Relaxed structures from a DFT study of gaseous W(CO)3(PH3); name: tricarbonyl(phosphine)tungsten

They can include metastable forms and fragments. An ion may have rearranged or come apart. Learned potentials proposed many of the starting structures.

The neutral form of W(CO)3(PH3) (3 C, 3 H, 3 O, 1 P and 1 W atoms, singlet), relaxed in ωB97X-D3(BJ):
11
pbc="F F F"
W 0.036 0.184 0.934
C 0.538 1.448 -0.419
O 0.847 2.19 -1.252
C 1.613 0.806 2.003
O 2.56 1.159 2.545
C 1.209 -1.047 0.047
O 1.914 -1.777 -0.511
P -1.813 -0.579 -0.495
H -2.452 -1.826 -0.315
H -1.461 -0.737 -1.847
H -2.99 0.178 -0.69

The cation of W(CO)3(PH3) (3 C, 3 H, 3 O, 1 P and 1 W atoms, charge +1, doublet), relaxed in ωB97X-D3(BJ):
11
pbc="F F F"
W 0.125 0.14 0.861
C 0.771 1.447 -0.448
O 1.158 2.186 -1.221
C 1.758 0.783 1.979
O 2.665 1.147 2.542
C 1.156 -1.075 -0.286
O 1.741 -1.76 -0.981
P -1.95 -0.589 -0.367
H -2.817 -1.514 0.241
H -1.746 -1.193 -1.616
H -2.861 0.427 -0.705

The anion of W(CO)3(PH3) (3 C, 3 H, 3 O, 1 P and 1 W atoms, charge -1, doublet), relaxed in ωB97X-D3(BJ):
11
pbc="F F F"
W 0.122 0.084 0.878
C 0.63 1.459 -0.364
O 0.936 2.301 -1.122
C 1.665 0.517 2.065
O 2.616 0.776 2.683
C 1.223 -1.039 -0.223
O 1.891 -1.731 -0.895
P -1.828 -0.464 -0.433
H -2.501 -1.708 -0.32
H -1.738 -0.508 -1.853
H -3.016 0.314 -0.417
